Relaxed structures: Cu6BiO8

One point defect at a time was put into Cu6BiO8: O interstitial; Cu interstitial; C interstitial. The perfect cell has 30 atoms. Its lattice was held, and the atoms relaxed.

Cu6BiO8 (Fm-3m), relaxed in r2SCAN+D3(BJ):
{"group": "Fm-3m", "cell": {"a": 9.248}, "sites": [["Bi", "4a", 0, 0, 0], ["Cu", "24d", 0, 0.25, 0.25], ["O", "32f", 0.1447, 0.1447, 0.1447]]}

A neutral O interstitial in Cu6BiO8 (Fm-3m), 30-atom cell, relaxed in r2SCAN:
31
Lattice="4.639 0 4.639 4.639 0 -4.639 0 9.2781 0" pbc="T T T"
O 5.926 1.355 -3.266
O 3.312 7.928 -3.31
Cu 4.538 2.273 -2.277
Cu 4.685 6.936 -2.346
O 3.341 5.958 -1.384
O 1.349 1.343 -1.313
O 3.225 3.31 -1.329
O 6 5.97 -1.341
O 5.758 3.124 -1.245
O 8.023 4.209 -0.381
Cu 2.337 6.954 -0.051
Cu 7.149 2.541 -0.016
Bi 4.696 4.603 -0.039
Cu 7 6.926 -0.004
Cu 2.299 2.359 0.065
O 3.356 6.029 1.246
O 7.913 1.313 1.333
O 5.992 5.978 1.331
O 1.359 7.939 1.302
O 3.357 3.343 1.36
O 5.969 3.324 1.409
Cu 2.325 0.007 2.315
Cu 6.973 4.657 2.296
Cu 4.654 6.976 2.275
Cu 6.957 9.276 2.309
Cu 4.658 2.355 2.356
Cu 2.784 4.776 2.604
O 3.327 1.323 3.269
O 3.299 7.93 3.285
O 5.975 7.938 3.27
Bi 4.635 0.009 4.63

A neutral O interstitial in Cu6BiO8 (Fm-3m), 30-atom cell, relaxed in PBEsol:
31
Lattice="4.6283 0 4.6283 4.6283 0 -4.6283 0 9.2567 0" pbc="T T T"
O 5.917 1.343 -3.266
O 3.308 7.912 -3.305
Cu 4.533 2.263 -2.274
Cu 4.669 6.927 -2.339
O 3.332 5.95 -1.378
O 1.346 1.34 -1.308
O 5.766 3.124 -1.263
O 3.226 3.299 -1.323
O 5.982 5.969 -1.345
O 7.965 4.217 -0.36
Cu 7.135 2.528 -0.014
Bi 4.692 4.592 -0.039
Cu 2.334 6.938 -0.048
Cu 6.984 6.91 -0.007
Cu 2.3 2.349 0.064
O 7.898 1.309 1.323
O 3.346 6.011 1.252
O 5.979 5.969 1.328
O 1.352 7.922 1.299
O 3.341 3.332 1.363
O 5.953 3.309 1.404
Cu 2.321 0.005 2.307
Cu 4.645 2.344 2.349
Cu 6.962 4.645 2.287
Cu 4.643 6.958 2.273
Cu 6.942 9.255 2.304
Cu 2.77 4.762 2.595
O 3.318 1.319 3.266
O 3.296 7.917 3.279
O 5.96 7.922 3.269
Bi 4.627 0.005 4.617

A neutral O interstitial in Cu6BiO8 (Fm-3m), 30-atom cell, relaxed in r2SCAN+D3(BJ):
31
Lattice="4.6242 0 4.6242 4.6242 0 -4.6242 0 9.2484 0" pbc="T T T"
O 5.908 1.349 -3.257
O 3.301 7.904 -3.3
Cu 4.529 2.27 -2.271
Cu 4.669 6.913 -2.34
O 3.329 5.94 -1.38
O 1.342 1.339 -1.307
O 3.218 3.3 -1.324
O 5.979 5.949 -1.334
O 5.751 3.129 -1.249
O 8.034 4.193 -0.375
Cu 2.326 6.93 -0.053
Cu 7.129 2.534 -0.014
Bi 4.677 4.59 -0.039
Cu 6.975 6.904 -0.004
Cu 2.291 2.352 0.063
O 3.34 6.006 1.241
O 7.889 1.31 1.329
O 5.969 5.958 1.326
O 1.352 7.915 1.296
O 3.341 3.331 1.354
O 5.946 3.313 1.401
Cu 2.315 0.006 2.307
Cu 4.64 2.347 2.349
Cu 6.95 4.641 2.287
Cu 4.634 6.952 2.267
Cu 6.933 9.247 2.302
Cu 2.776 4.753 2.603
O 3.312 1.317 3.261
O 3.286 7.905 3.276
O 5.951 7.913 3.26
Bi 4.619 0.009 4.615

A neutral Cu interstitial in Cu6BiO8 (Fm-3m), 30-atom cell, relaxed in r2SCAN:
31
Lattice="4.639 0 4.639 4.639 0 -4.639 0 9.2781 0" pbc="T T T"
O 3.293 1.471 -3.292
O 3.289 8.074 -3.29
Cu 4.639 7.026 -2.368
Cu 2.32 0.128 -2.319
Cu 4.639 2.447 -2.324
Cu 2.32 4.754 -2.32
O 1.347 1.471 -1.347
O 3.293 3.407 -1.346
O 5.985 3.408 -1.346
O 3.291 6.098 -1.348
O 5.986 6.098 -1.347
O 1.35 8.075 -1.35
Bi 0 0.135 0
Cu 2.316 2.447 0
Cu 6.963 2.447 0
Bi 4.639 4.754 0
Cu 0 5.78 0
Cu 2.272 7.027 0
Cu 7.004 7.028 0
O 1.347 1.471 1.347
O 3.293 3.407 1.346
O 5.985 3.408 1.346
O 3.291 6.098 1.348
O 5.986 6.098 1.347
O 1.35 8.075 1.35
Cu 2.32 0.128 2.319
Cu 4.639 2.447 2.324
Cu 2.32 4.754 2.32
Cu 4.639 7.026 2.368
O 3.293 1.471 3.292
O 3.289 8.074 3.29

A neutral Cu interstitial in Cu6BiO8 (Fm-3m), 30-atom cell, relaxed in PBEsol:
31
Lattice="4.6283 0 4.6283 4.6283 0 -4.6283 0 9.2567 0" pbc="T T T"
O 3.289 1.467 -3.289
O 3.284 8.064 -3.285
Cu 4.628 6.999 -2.377
Cu 2.314 0.131 -2.314
Cu 4.628 2.449 -2.322
Cu 2.314 4.746 -2.314
O 1.34 1.467 -1.34
O 3.29 3.407 -1.338
O 5.967 3.407 -1.338
O 3.289 6.08 -1.34
O 5.968 6.08 -1.34
O 1.344 8.064 -1.344
Bi 0 0.131 0
Cu 2.306 2.448 0
Cu 6.951 2.449 0
Bi 4.628 4.747 0
Cu 0.001 5.728 0
Cu 2.252 6.999 0
Cu 7.004 6.999 0
O 1.34 1.467 1.34
O 3.29 3.407 1.338
O 5.967 3.407 1.338
O 3.289 6.08 1.34
O 5.968 6.08 1.34
O 1.344 8.064 1.344
Cu 2.314 0.131 2.314
Cu 4.628 2.449 2.322
Cu 2.314 4.746 2.314
Cu 4.628 6.999 2.377
O 3.289 1.467 3.289
O 3.284 8.064 3.285

A neutral Cu interstitial in Cu6BiO8 (Fm-3m), 30-atom cell, relaxed in r2SCAN+D3(BJ):
31
Lattice="4.6242 0 4.6242 4.6242 0 -4.6242 0 9.2484 0" pbc="T T T"
O 3.283 1.467 -3.283
O 3.28 8.052 -3.28
Cu 4.624 7.002 -2.365
Cu 2.312 0.13 -2.312
Cu 4.624 2.444 -2.318
Cu 2.312 4.741 -2.312
O 1.341 1.467 -1.341
O 3.283 3.4 -1.341
O 5.965 3.4 -1.341
O 3.282 6.081 -1.343
O 5.967 6.081 -1.343
O 1.344 8.052 -1.344
Bi 0 0.134 0
Cu 2.306 2.444 0
Cu 6.942 2.444 0
Bi 4.624 4.743 0
Cu 0.001 5.695 0
Cu 2.26 7.003 0
Cu 6.989 7.003 0
O 1.341 1.467 1.341
O 3.283 3.4 1.341
O 5.965 3.4 1.341
O 3.282 6.081 1.343
O 5.967 6.081 1.343
O 1.344 8.052 1.344
Cu 2.312 0.13 2.312
Cu 4.624 2.444 2.318
Cu 2.312 4.741 2.312
Cu 4.624 7.002 2.365
O 3.283 1.467 3.283
O 3.28 8.052 3.28

A neutral C interstitial in Cu6BiO8 (Fm-3m), 30-atom cell, relaxed in r2SCAN:
31
Lattice="4.639 0 4.639 4.639 0 -4.639 0 9.2781 0" pbc="T T T"
Bi 4.607 0.103 -4.326
C 5.16 4.922 -3.579
O 3.24 1.511 -3.108
O 6.004 1.489 -3.089
O 4.268 5.568 -3.037
O 3.292 8.149 -2.853
O 5.941 8.123 -2.879
Cu 6.788 4.732 -2.37
Cu 4.613 2.472 -2.169
Cu 2.281 4.751 -2.206
Cu 6.939 0.15 -2.035
Cu 2.296 0.169 -2.025
Cu 4.625 7.322 -1.719
O 7.967 1.473 -1.163
O 3.263 3.468 -1.21
O 5.977 3.492 -1.237
O 1.302 1.478 -1.137
O 1.336 8.042 -1.039
O 7.824 8.023 -0.994
O 0.664 4.307 0.023
Cu 2.335 2.43 0.131
Cu 6.957 2.466 0.102
Bi 4.622 4.797 0.149
Cu 2.317 7.181 0.294
Cu 6.86 7.18 0.375
O 3.425 3.34 1.379
O 5.933 3.401 1.392
O 3.2 6.087 1.531
O 5.917 6.118 1.615
Cu 4.663 2.397 2.423
Cu 4.555 7.072 2.611

A neutral C interstitial in Cu6BiO8 (Fm-3m), 30-atom cell, relaxed in PBEsol:
31
Lattice="4.6283 0 4.6283 4.6283 0 -4.6283 0 9.2567 0" pbc="T T T"
Bi 4.598 0.109 -4.317
C 5.148 4.902 -3.573
O 3.239 1.505 -3.103
O 5.982 1.486 -3.085
O 4.253 5.549 -3.021
O 3.295 8.124 -2.856
O 5.924 8.103 -2.884
Cu 6.778 4.723 -2.364
Cu 4.601 2.472 -2.165
Cu 2.276 4.745 -2.205
Cu 6.92 0.149 -2.028
Cu 2.295 0.163 -2.018
Cu 4.622 7.268 -1.731
O 3.253 3.47 -1.208
O 5.962 3.488 -1.231
O 1.294 1.465 -1.128
O 7.952 1.462 -1.15
O 1.325 8.021 -1.028
O 7.816 8.007 -0.985
O 0.662 4.285 0.017
Cu 2.327 2.427 0.134
Cu 6.939 2.461 0.106
Bi 4.61 4.812 0.13
Cu 2.306 7.161 0.297
Cu 6.85 7.169 0.375
O 3.408 3.344 1.382
O 5.917 3.397 1.391
O 3.197 6.081 1.531
O 5.905 6.108 1.607
Cu 4.648 2.391 2.417
Cu 4.546 7.06 2.608

A neutral C interstitial in Cu6BiO8 (Fm-3m), 30-atom cell, relaxed in r2SCAN+D3(BJ):
31
Lattice="4.6242 0 4.6242 4.6242 0 -4.6242 0 9.2484 0" pbc="T T T"
Bi 4.593 0.097 -4.306
C 5.137 4.904 -3.591
O 3.23 1.504 -3.096
O 5.987 1.482 -3.077
O 4.243 5.554 -3.057
O 5.92 8.089 -2.868
O 3.285 8.116 -2.839
Cu 6.76 4.722 -2.367
Cu 4.601 2.465 -2.159
Cu 2.274 4.746 -2.187
Cu 6.918 0.146 -2.027
Cu 2.29 0.166 -2.016
Cu 4.611 7.286 -1.693
O 7.945 1.467 -1.157
O 3.255 3.46 -1.203
O 5.961 3.482 -1.231
O 1.299 1.473 -1.13
O 1.328 8.018 -1.037
O 7.798 7.997 -0.988
O 0.656 4.286 -0.002
Cu 2.332 2.421 0.134
Cu 6.937 2.46 0.104
Bi 4.611 4.792 0.144
Cu 2.316 7.156 0.286
Cu 6.831 7.157 0.372
O 3.414 3.336 1.379
O 5.919 3.396 1.392
O 3.192 6.071 1.526
O 5.894 6.101 1.615
Cu 4.65 2.392 2.417
Cu 4.537 7.05 2.605
